Relaxed structures from a DFT study of these cases:
- a Ga vacancy near the interface of amorphous Al2O3 on amorphous InGaZnO4
- a Ga vacancy with added H near the interface of amorphous Al2O3 on amorphous InGaZnO4

They can include metastable forms and reference structures, such as a clean host or a free molecule. Learned potentials proposed many of the starting structures, and made any amorphous part.

A periodic cell (Al52Ga19In20O158Zn20, charge +2, net moment 3 μB), relaxed in r2SCAN:
269
Lattice="11 0 0 0 11 0 0 0 25.6374" pbc="T T T"
O 7.593 9.471 0.214
O 0.279 9.895 0.244
Ga 8.295 3.718 0.32
In 2.574 3.924 0.508
Zn 6.951 0.236 0.691
Zn 3.552 0.501 0.661
O 5.705 7.169 0.676
Ga 5.694 5.279 1.099
O 8.976 5.291 1.096
In 3.567 7.479 1.097
O 1.383 7.695 1.135
In 9.415 9.061 1.078
O 5.852 3.194 1.191
In 10.951 6.111 1.167
O 3.839 5.357 1.33
O 3.085 2.162 1.626
O 9.072 2.621 1.612
Zn 10.975 2.86 1.638
O 3.354 9.766 1.572
O 0.409 0.941 1.747
Zn 1.475 9.621 1.854
O 0.936 4.431 2.174
O 5.828 0.254 2.346
O 9.646 7.5 2.543
O 8.797 10.571 2.479
Ga 5.8 2.079 2.592
O 6.388 5.514 2.887
Zn 8.441 5.778 2.963
Ga 10.375 0.266 3.101
O 4.279 7.652 3.114
Ga 2.832 1.966 3.416
Zn 8.833 2.826 3.511
O 0.405 9.689 3.505
In 4.284 9.831 3.475
O 1.063 6.675 3.707
O 7.147 2.039 3.869
O 4.578 2.629 3.909
Zn 4.977 4.64 3.974
Ga 1.338 4.835 3.969
Ga 10.745 7.938 3.978
O 2.898 0.295 4.114
In 7.375 10.868 4.154
O 9.354 4.498 4.252
Zn 2.869 7.084 4.317
In 6.007 7.27 4.342
O 1.647 2.963 4.365
O 6.035 9.329 4.439
O 10.104 1.425 4.507
O 3.204 5.144 4.594
O 7.909 6.827 5.032
Zn 1.609 10.158 5.047
O 2.957 8.798 5.174
Ga 5.683 2.353 5.521
O 8.778 10.017 5.486
Zn 0.094 2.897 5.627
O 6.14 4.168 5.558
O 10.657 8.06 5.78
O 0.827 4.843 5.896
O 6.474 0.783 5.953
In 8.321 4.931 5.979
O 5.023 6.804 6.191
In 2.753 3.934 6.343
In 9.767 0.493 6.514
In 8.668 8.189 6.592
O 4.117 2.275 6.659
Zn 0.297 6.477 6.755
O 0.835 10.685 6.755
O 9.683 2.602 7.028
In 3.789 8.245 7.013
Zn 2.691 0.805 7.232
O 1.47 2.438 7.167
Zn 5.681 5.306 7.28
O 9.412 6.242 7.409
O 4.06 10.282 7.535
O 1.716 7.599 7.689
In 6.247 10.741 7.708
O 7.424 4.399 7.801
O 6.989 8.727 7.755
Ga 0.807 9.224 7.912
O 3.955 4.489 8.038
O 8.359 0.382 8.115
In 8.021 2.511 8.525
Ga 4.355 2.574 8.597
O 10.066 9.028 8.559
O 6.027 1.808 8.712
In 0.17 2.981 8.731
Zn 8.547 5.467 9.047
O 3.266 1.101 9.201
O 4.078 8.155 9.159
O 5.891 5.965 9.335
O 1.842 9.656 9.447
O 10.912 1.056 9.474
In 6.241 7.988 9.544
Ga 3.819 10.082 9.599
O 9.407 3.76 9.682
Ga 4.303 5.216 9.791
Zn 2.26 7.589 9.775
O 5.728 10.265 9.829
O 1.551 3.937 9.95
In 9.3 10.905 9.936
Zn 1.579 0.454 10.15
Ga 10.005 7.97 10.102
O 8.386 7.065 10.212
O 4.4 3.427 10.361
O 0.478 6.952 10.404
Zn 6.09 1.122 10.601
O 8.027 1.467 10.575
O 3.159 6.18 10.869
Ga 2.761 3.063 11.133
O 9.852 9.434 11.274
In 0.843 5.235 11.514
O 3.462 9.839 11.624
O 2.043 1.504 11.651
In 9.109 2.792 11.739
O 5.996 8.428 11.698
Zn 8.194 6.493 12.101
O 5.257 1.256 12.296
O 10.87 3.607 12.354
O 8.245 4.667 12.361
O 2.625 4.271 12.536
O 6.243 7.431 12.541
Zn 5.039 10.323 12.614
O 10.067 0.993 12.776
Zn 3.465 5.872 12.893
Ga 0.877 1.314 13.017
Ga 2.439 9.197 13.113
Ga 10.001 9.253 13.127
O 8.589 7.964 13.285
O 3.458 7.63 13.382
O 0.644 8.377 13.407
Ga 5.896 2.28 13.633
O 7.775 2.313 13.63
O 0.443 5.707 13.63
O 1.577 10.784 13.767
O 5.967 4.116 13.947
Al 7.859 4.168 14.005
Al 0.072 4.042 14.143
O 6.313 10.08 14.094
Ga 7.07 8.394 14.271
O 0.973 2.516 14.352
Al 0.572 7.101 14.67
O 9.564 10.07 14.711
In 9.278 1.188 14.795
O 9.435 3.754 14.876
O 3.98 5.727 15.023
O 7.574 5.694 14.975
O 3.235 9.362 15.036
Al 5.731 5.44 15.216
Al 3.698 7.608 15.232
O 5.349 1.56 15.299
O 5.701 7.481 15.301
Al 1.978 10.503 15.483
Al 6.171 10.988 15.634
O 1.986 6.887 15.67
O 3.077 3.448 15.842
O 10.184 7.338 15.773
O 0.692 4.324 16.007
Al 2.455 5.121 15.988
Al 1.444 2.556 16.079
O 8.011 8.378 16.115
O 7.788 0.456 16.187
Al 8.578 6.568 16.183
Al 9.861 9.087 16.197
O 2.279 1.013 16.271
O 0.589 9.7 16.294
Al 4.613 2.837 16.383
O 10.543 1.92 16.522
O 5.721 4.254 16.637
Al 9.79 3.6 16.703
O 5.554 9.782 16.769
Al 6.392 8.131 16.957
O 9.03 5.186 17.22
O 8.022 2.932 17.265
O 4.015 7.722 17.284
O 6.958 6.436 17.429
Al 7.242 4.521 17.569
Al 7.868 1.256 17.765
O 2.495 5.281 17.783
O 2.799 10.246 17.769
O 4.355 2.009 17.895
Al 4.238 9.375 17.852
O 1.575 2.596 18.034
Al 1.089 9.651 17.982
Al 2.709 1.112 18.098
Al 2.758 6.931 18.279
O 10.097 9.118 18.305
O 10.372 3.551 18.503
O 1.368 8.004 18.514
O 6.488 0.573 18.639
Al 10.896 1.802 18.59
Al 1.192 4.32 18.619
O 9.302 0.865 18.725
O 6.756 8.534 18.705
O 0.817 0.189 18.812
O 0.165 5.767 19.003
Al 10.716 7.472 19.144
Al 9.461 5.042 19.23
Al 7.27 6.848 19.203
O 7.497 4.79 19.339
O 9.014 6.888 19.404
Al 5.15 1.581 19.452
O 4.581 9.389 19.644
Al 9.49 10.323 19.56
Al 6.407 10.012 19.775
O 3.37 0.975 19.853
O 3.479 6.777 19.89
O 1.926 4.219 20.302
O 0.455 1.914 20.421
O 5.968 6.428 20.355
O 5.997 2.85 20.453
O 8.029 10.188 20.483
Al 0.977 0.195 20.677
Al 4.859 7.803 20.736
Al 6.169 4.661 20.781
O 2.146 9.811 20.845
O 5.585 0.4 20.867
Al 3.814 10.581 20.912
O 9.749 4.652 20.96
Al 2.973 5.486 20.962
O 0.165 7.554 20.952
O 10.495 10.244 20.995
Al 1.339 2.982 21.447
O 6.211 8.815 21.456
O 4.358 4.604 21.633
Al 6.585 1.681 21.821
Al 0.01 5.678 21.824
Al 1.76 8.289 21.805
O 1.725 6.35 21.956
O 3.62 8.166 22.035
Al 7.611 9.633 22.119
O 8.257 2.319 22.235
O 7.174 4.858 22.31
Al 8.812 4.132 22.388
O 0.983 0.465 22.492
O 2.712 2.432 22.481
O 0.53 4.013 22.625
O 3.884 10.925 22.742
Al 10.609 10.231 22.842
Al 4.141 3.384 22.919
O 6.996 0.105 23.005
O 9.079 9.063 22.955
O 5.614 2.422 23.127
O 9.788 5.972 23.063
Al 2.463 0.831 23.287
O 0.79 8.868 23.263
O 5.019 6.395 23.644
Al 6.582 5.742 23.742
Al 4.165 7.874 23.67
Al 5.359 10.807 23.747
Al 9.266 7.464 23.778
Al 8.694 1.684 23.861
O 9.997 0.501 24.155
O 9.327 3.526 24.157
O 7.576 7.156 24.208
Al 0.114 3.904 24.32
O 5.363 9.103 24.262
O 4.051 3.468 24.688
O 2.815 8.002 24.759
O 2.142 0.501 24.944
Al 5.707 2.636 25.03
Al 1.042 8.383 25.024
O 6.699 4.581 25.114
O 5.203 0.798 25.222
O 7.51 1.945 25.174
O 0.997 5.126 25.204
O 10.271 7.656 25.225
Al 6.562 8.211 25.23
O 0.57 2.543 25.333
Al 0.444 0.716 25.507

A periodic cell (Al52Ga19In20O158Zn20, charge -1, net moment 2 μB), relaxed in r2SCAN:
269
Lattice="11 0 0 0 11 0 0 0 25.6374" pbc="T T T"
Ga 8.354 3.728 0.249
O 7.577 9.465 0.244
O 0.281 9.899 0.268
In 2.582 3.938 0.487
Zn 3.551 0.509 0.643
Zn 6.9 0.222 0.681
O 5.732 7.18 0.773
Ga 5.706 5.276 1.094
O 8.961 5.306 1.129
In 3.571 7.477 1.109
In 9.406 9.064 1.082
O 5.827 3.195 1.195
In 10.929 6.119 1.156
O 1.374 7.692 1.174
O 3.847 5.353 1.348
O 3.062 2.177 1.609
O 9.07 2.646 1.608
Zn 10.978 2.878 1.626
O 3.337 9.79 1.581
O 0.399 0.955 1.747
Zn 1.464 9.614 1.874
O 0.9 4.469 2.196
O 5.809 0.261 2.352
O 8.792 10.567 2.504
Ga 5.794 2.087 2.588
O 9.629 7.525 2.577
O 6.379 5.514 2.903
Zn 8.438 5.781 2.969
Ga 10.37 0.28 3.095
O 4.229 7.678 3.137
Ga 2.818 1.997 3.4
Zn 8.81 2.849 3.489
O 0.403 9.714 3.541
In 4.269 9.858 3.468
O 1.048 6.725 3.789
O 7.134 2.038 3.878
O 4.566 2.646 3.887
Zn 4.943 4.654 3.971
Ga 1.325 4.874 3.973
Ga 10.711 7.977 4.016
O 2.885 0.325 4.095
In 7.361 10.872 4.164
O 1.631 2.991 4.343
O 9.307 4.504 4.285
In 5.997 7.279 4.291
Zn 2.852 7.133 4.389
O 6.013 9.338 4.43
O 10.074 1.431 4.502
O 3.179 5.179 4.587
O 7.874 6.862 5.056
Zn 1.616 10.236 5.08
O 2.968 8.867 5.229
Ga 5.68 2.364 5.505
O 6.122 4.186 5.533
O 8.726 10.005 5.511
Zn 0.057 2.909 5.594
O 10.589 8.072 5.821
O 0.79 4.846 5.895
O 6.44 0.773 5.964
In 8.213 4.941 5.978
O 5.031 6.865 6.154
In 2.734 3.956 6.342
In 9.743 0.485 6.503
O 4.12 2.289 6.608
Zn 0.206 6.462 6.731
In 8.592 8.201 6.656
O 0.756 10.675 6.75
O 9.655 2.586 7.021
In 3.861 8.315 7.025
O 1.413 2.428 7.096
Zn 2.724 0.928 7.345
Zn 5.607 5.418 7.358
O 9.326 6.24 7.419
O 1.7 7.577 7.655
O 4.004 10.378 7.682
O 7.347 4.351 7.8
In 6.209 10.789 7.774
O 3.938 4.569 7.942
O 6.948 8.785 7.893
Ga 0.792 9.214 7.91
O 8.363 0.366 8.133
In 8.035 2.499 8.529
Ga 4.461 2.84 8.501
O 10.069 8.995 8.601
O 6.018 1.825 8.668
In 0.152 2.998 8.694
Zn 8.416 5.474 9.052
O 4.089 8.05 9.137
O 3.157 1.674 9.239
O 6.06 6.09 9.275
O 1.829 9.82 9.339
Zn 2.313 7.096 9.495
O 10.886 1.131 9.585
Ga 3.731 9.835 9.644
O 9.385 3.77 9.665
In 6.3 8.112 9.806
O 1.525 3.998 9.868
O 5.6 10.305 9.942
In 9.315 10.885 9.954
Zn 1.636 0.556 10.118
Ga 10.023 7.898 10.129
O 8.397 7.034 10.26
O 4.671 3.522 10.364
O 0.512 6.884 10.378
Ga 4.918 5.344 10.463
Zn 6.014 1.28 10.577
O 7.999 1.446 10.574
Ga 2.875 3.037 10.811
O 3.246 6.09 10.854
O 9.782 9.373 11.28
In 0.88 5.173 11.525
O 3.323 9.83 11.523
O 2.132 1.575 11.645
In 9.171 2.739 11.71
O 5.965 8.345 11.919
O 5.719 5.963 12.14
Zn 7.835 6.338 12.053
O 5.191 1.246 12.266
O 2.803 4.366 12.272
Zn 5.073 10.257 12.318
O 10.959 3.502 12.356
O 8.31 4.553 12.378
O 10.128 0.974 12.745
Ga 2.236 9.114 12.845
Zn 3.803 5.953 12.923
Ga 0.941 1.305 12.961
Ga 9.794 9.047 13.108
O 8.368 7.818 13.252
O 0.533 8.283 13.292
O 3.296 7.745 13.446
Ga 5.891 2.193 13.627
O 7.775 2.209 13.637
O 0.518 5.588 13.604
Ga 6.649 8.362 13.703
O 1.657 10.687 13.718
O 5.982 4.016 13.962
Al 7.88 4.062 14.012
O 6.282 10.161 13.956
Al 0.112 3.943 14.153
O 1.011 2.405 14.387
Al 0.597 7.013 14.582
O 9.597 10.011 14.634
In 9.35 1.15 14.764
O 9.471 3.648 14.862
O 7.586 5.581 14.983
O 4.012 5.699 15.01
O 5.733 7.503 15.122
Al 5.765 5.379 15.206
Al 3.633 7.528 15.224
O 5.37 1.516 15.318
O 3.237 9.342 15.458
Al 1.873 10.471 15.455
Al 6.282 10.978 15.529
O 1.967 6.812 15.628
O 10.199 7.284 15.61
O 3.092 3.395 15.845
O 0.715 4.264 15.994
Al 2.466 5.074 16.011
Al 1.464 2.491 16.133
Al 8.587 6.565 16.125
Al 9.853 9.012 16.109
O 7.869 0.435 16.153
O 2.264 0.912 16.333
O 8.166 8.346 16.307
Al 4.623 2.779 16.415
O 0.545 9.684 16.355
O 10.561 1.878 16.55
O 5.723 4.197 16.634
Al 9.8 3.57 16.716
O 5.646 9.789 16.652
Al 6.474 8.164 16.9
Al 4.003 9.406 17.052
O 8.037 2.915 17.245
O 9.034 5.174 17.17
O 4.071 7.647 17.197
O 6.896 6.417 17.365
Al 7.255 4.522 17.54
Al 7.913 1.24 17.736
O 2.547 5.282 17.791
O 4.321 1.975 17.932
O 2.866 10.197 18.014
O 1.592 2.595 18.057
Al 1.086 9.62 18.084
Al 2.688 1.046 18.209
Al 2.868 6.935 18.338
O 10.354 3.525 18.507
O 1.434 7.948 18.49
O 10.235 9.123 18.502
O 6.49 0.607 18.573
Al 10.896 1.796 18.633
Al 1.233 4.332 18.653
O 6.767 8.558 18.653
O 0.883 0.234 18.84
O 9.294 0.817 18.767
O 0.175 5.741 18.95
Al 7.282 6.884 19.135
Al 9.477 5.064 19.212
Al 10.772 7.456 19.238
O 7.502 4.802 19.302
O 9.021 6.879 19.317
Al 5.151 1.584 19.485
Al 6.375 10.078 19.612
Al 9.443 10.268 19.637
O 4.726 9.38 19.922
O 3.423 0.965 19.954
O 3.526 6.764 19.959
O 1.97 4.228 20.333
O 0.468 1.936 20.449
O 5.984 2.945 20.405
O 6.029 6.489 20.351
O 7.94 9.998 20.477
Al 0.939 0.21 20.731
Al 6.217 4.739 20.768
O 5.772 0.494 20.896
Al 4.924 7.841 20.87
O 2.06 9.778 20.862
Al 3.743 10.474 20.925
O 9.758 4.716 20.95
O 0.149 7.54 20.97
Al 2.982 5.512 21.062
O 10.395 10.403 21.082
Al 1.327 3.02 21.477
Al 6.601 1.853 21.741
O 4.415 4.653 21.686
Al 0.041 5.827 21.77
Al 1.692 8.17 21.794
O 6.2 8.607 21.946
O 1.801 6.26 22.133
O 3.571 8.174 22.088
Al 7.606 9.552 22.158
O 8.269 2.327 22.281
O 7.214 4.876 22.319
Al 8.911 4.196 22.448
O 1.007 0.461 22.539
O 2.715 2.466 22.511
O 0.428 3.966 22.629
O 3.922 10.936 22.728
Al 4.157 3.408 22.923
Al 10.62 10.207 22.871
O 9.813 6.01 23.049
O 9.098 9.053 22.994
O 5.637 2.442 23.119
O 7.134 0.066 23.153
Al 2.498 0.844 23.289
O 0.79 8.851 23.298
Al 6.602 5.755 23.747
Al 4.163 7.908 23.698
Al 5.393 10.787 23.736
Al 8.453 1.331 23.779
O 5.044 6.437 23.781
Al 9.278 7.464 23.794
O 9.965 0.453 24.174
O 9.316 3.711 24.231
Al 0.095 3.917 24.325
O 7.608 7.134 24.294
O 5.29 9.148 24.426
O 4.069 3.478 24.691
O 2.816 8.001 24.812
O 2.142 0.514 24.946
Al 5.728 2.658 25.029
Al 1.049 8.38 25.039
O 6.689 4.57 25.12
O 5.199 0.82 25.201
O 7.509 1.926 25.179
O 1.01 5.119 25.225
O 0.553 2.546 25.338
O 10.275 7.654 25.258
Al 6.54 8.193 25.255
Al 0.428 0.723 25.489

A periodic cell (Al52Ga19In20O158Zn20, charge -3), relaxed in r2SCAN:
269
Lattice="11 0 0 0 11 0 0 0 25.6374" pbc="T T T"
Ga 8.357 3.718 0.23
O 7.594 9.471 0.265
O 0.3 9.898 0.263
In 2.584 3.922 0.497
Zn 6.838 0.212 0.631
Zn 3.65 0.48 0.688
O 5.746 7.154 0.744
Ga 5.705 5.255 1.109
O 8.969 5.307 1.073
In 3.586 7.477 1.119
In 9.423 9.067 1.125
O 5.837 3.201 1.186
In 10.943 6.106 1.154
O 1.381 7.677 1.159
O 3.846 5.355 1.335
O 3.064 2.171 1.605
O 9.063 2.647 1.585
Zn 10.966 2.852 1.635
O 3.346 9.717 1.564
O 0.407 0.939 1.746
Zn 1.485 9.601 1.875
O 5.553 0.3 2.119
O 0.894 4.439 2.184
Ga 5.78 2.054 2.568
O 9.661 7.476 2.567
O 8.842 10.491 2.615
O 6.394 5.509 2.907
Zn 8.437 5.733 2.916
Ga 10.421 0.269 3.138
O 4.317 7.668 3.133
Ga 2.844 1.967 3.399
In 4.347 9.856 3.438
Zn 8.798 2.792 3.49
O 0.436 9.673 3.531
O 1.124 6.689 3.741
O 7.136 1.897 3.804
O 4.588 2.619 3.889
O 2.904 0.275 4.05
Zn 4.987 4.641 4.022
Ga 1.322 4.827 3.966
Ga 10.769 7.91 3.999
O 9.239 4.49 4.238
O 1.624 2.928 4.331
In 6.07 7.322 4.304
O 6.173 9.403 4.299
Zn 2.941 7.074 4.397
In 7.598 10.897 4.422
O 10.026 1.451 4.458
O 3.183 5.114 4.559
Zn 1.673 10.124 5.048
O 7.909 6.9 5.117
O 3.065 8.816 5.199
O 6.147 4.108 5.543
Ga 5.639 2.308 5.555
Zn 0.024 2.755 5.607
O 0.745 4.775 5.838
O 10.646 8.011 5.786
O 8.878 10.089 5.836
In 8.232 4.955 5.972
O 6.545 0.819 6.072
O 5.024 6.775 6.083
In 2.691 3.879 6.296
O 4.035 2.193 6.542
Zn 0.275 6.414 6.728
In 8.67 8.181 6.767
O 0.924 10.604 6.763
In 3.955 8.255 7.044
In 9.9 0.367 7.107
O 1.374 2.393 7.113
O 9.631 2.496 7.091
Zn 2.708 0.775 7.191
Zn 5.564 5.325 7.357
O 9.406 6.18 7.405
O 4.096 10.307 7.522
O 1.795 7.492 7.609
O 7.38 4.394 7.794
O 3.878 4.443 7.904
O 6.914 8.734 7.904
Ga 0.862 9.088 7.876
In 6.243 10.781 7.867
O 10.103 8.869 8.439
O 8.287 0.337 8.487
In 7.968 2.525 8.543
Ga 4.256 2.712 8.545
O 5.944 1.924 8.626
In 0.168 3.01 8.726
Zn 8.45 5.493 9.031
O 3.192 1.231 9.1
O 5.88 6.064 9.191
O 4.121 8.199 9.16
O 10.802 0.96 9.263
O 1.809 9.698 9.356
O 9.413 3.803 9.647
Zn 2.308 7.321 9.588
Ga 3.733 10.04 9.563
In 6.21 8.069 9.832
O 5.565 10.485 9.933
Zn 1.549 0.539 9.981
O 1.547 3.841 9.984
Ga 9.939 7.901 10.05
O 8.308 7.018 10.22
O 0.426 6.899 10.349
In 9.232 0.173 10.445
O 4.469 3.426 10.374
Ga 4.742 5.325 10.411
Zn 5.863 1.474 10.57
O 7.842 1.756 10.672
O 3.063 6.076 10.794
Ga 2.824 3.1 11.217
O 9.707 9.338 11.233
In 1.053 5.261 11.549
O 3.335 9.86 11.492
O 2.075 1.469 11.566
In 9.145 3.008 11.687
O 6.122 8.628 11.873
O 5.601 5.835 11.979
Zn 7.512 6.343 12.003
Zn 5.142 10.321 12.196
O 5.151 1.309 12.323
O 10.064 0.943 12.377
O 0.012 3.478 12.351
O 8.335 4.7 12.498
O 2.684 4.235 12.655
Zn 3.819 5.861 12.844
Ga 2.278 9.113 12.792
Ga 0.852 1.252 12.853
Ga 9.763 8.927 13.039
O 8.332 7.758 13.281
O 0.537 8.283 13.267
O 3.29 7.703 13.405
O 0.366 5.611 13.572
Ga 5.944 2.174 13.675
O 7.84 2.227 13.663
Ga 6.64 8.453 13.661
O 1.604 10.674 13.673
O 6.348 10.244 14.005
Al 0.1 3.939 14.116
O 6.028 3.968 14.088
Al 7.883 4.1 14.078
O 0.659 2.168 14.422
Al 0.584 7.008 14.543
O 9.609 10.066 14.491
In 9.403 1.199 14.729
O 9.467 3.678 14.912
O 7.566 5.587 15.079
O 4.029 5.7 15.056
O 5.727 7.563 15.107
Al 5.756 5.365 15.234
Al 3.628 7.515 15.169
O 5.431 1.53 15.386
O 3.173 9.333 15.431
Al 1.813 10.472 15.407
Al 6.337 -0.001 15.576
O 1.956 6.787 15.581
O 10.19 7.332 15.578
O 3.082 3.338 15.804
O 0.768 4.225 15.885
Al 2.49 5.048 15.953
Al 9.814 9.069 15.964
Al 1.422 2.466 16.115
Al 8.596 6.609 16.133
O 7.95 0.439 16.181
O 2.223 0.894 16.319
O 8.166 8.4 16.302
Al 4.628 2.791 16.421
O 0.467 9.738 16.356
O 10.532 1.904 16.654
Al 9.767 3.586 16.745
O 5.687 4.231 16.716
O 5.619 9.822 16.665
Al 6.451 8.194 16.874
Al 3.966 9.422 17.003
O 9.059 5.222 17.199
O 4.064 7.668 17.178
O 8.03 2.959 17.273
O 6.907 6.466 17.386
Al 7.249 4.575 17.55
Al 7.946 1.272 17.748
O 2.529 5.284 17.751
O 4.302 1.978 17.933
O 1.598 2.615 18.049
O 2.854 10.202 18.009
Al 1.054 9.644 18.086
Al 2.675 1.05 18.201
Al 2.861 6.942 18.298
O 10.377 3.576 18.523
O 1.432 7.961 18.456
O 6.502 0.64 18.557
Al 10.899 1.827 18.629
O 6.769 8.603 18.639
O 10.284 9.168 18.63
Al 1.243 4.349 18.658
O 9.291 0.865 18.83
O 0.892 0.268 18.851
O 0.203 5.772 19
Al 7.297 6.943 19.134
Al 9.491 5.107 19.22
O 7.515 4.847 19.313
O 9.035 6.918 19.333
Al 10.79 7.495 19.265
Al 5.151 1.608 19.475
Al 6.383 10.116 19.601
Al 9.45 10.313 19.686
O 3.531 6.785 19.927
O 4.741 9.412 19.939
O 3.424 0.973 19.957
O 2.002 4.235 20.325
O 5.986 2.989 20.373
O 6.046 6.538 20.356
O 0.482 1.967 20.46
O 7.938 9.996 20.484
Al 0.94 0.241 20.747
Al 6.229 4.781 20.755
O 5.811 0.543 20.884
Al 4.932 7.873 20.874
O 2.038 9.782 20.857
Al 3.712 10.476 20.912
O 9.766 4.735 20.957
Al 2.996 5.539 21.038
O 0.152 7.561 21.001
O 10.383 10.475 21.136
Al 1.361 3.037 21.479
Al 6.613 1.913 21.712
O 4.427 4.685 21.663
Al 0.053 5.837 21.775
Al 1.693 8.183 21.807
O 6.191 8.645 21.977
O 1.817 6.27 22.121
O 3.574 8.187 22.085
Al 7.624 9.558 22.166
O 8.282 2.341 22.265
O 7.229 4.9 22.308
Al 8.918 4.208 22.446
O 2.746 2.483 22.513
O 1.05 0.476 22.558
O 0.46 3.986 22.627
O 3.933 10.934 22.698
Al 4.173 3.452 22.916
Al 10.639 10.229 22.9
O 9.115 9.054 22.998
O 5.664 2.511 23.087
O 9.827 6.018 23.059
O 7.161 0.061 23.157
Al 2.539 0.863 23.313
O 0.805 8.865 23.309
Al 6.611 5.763 23.747
O 5.049 6.433 23.738
Al 4.174 7.907 23.697
Al 5.412 10.764 23.685
Al 8.465 1.338 23.767
Al 9.29 7.471 23.806
O 9.98 0.465 24.174
O 9.334 3.698 24.21
Al 0.112 3.909 24.322
O 7.614 7.146 24.287
O 5.298 9.149 24.439
O 4.077 3.502 24.681
O 2.825 7.983 24.802
O 2.197 0.517 24.972
Al 5.738 2.677 25.003
Al 1.062 8.376 25.048
O 5.195 0.845 25.095
O 6.696 4.566 25.099
O 7.511 1.933 25.156
O 1.021 5.113 25.218
O 0.574 2.539 25.332
O 10.278 7.664 25.267
Al 6.558 8.2 25.266
Al 0.476 0.719 25.507
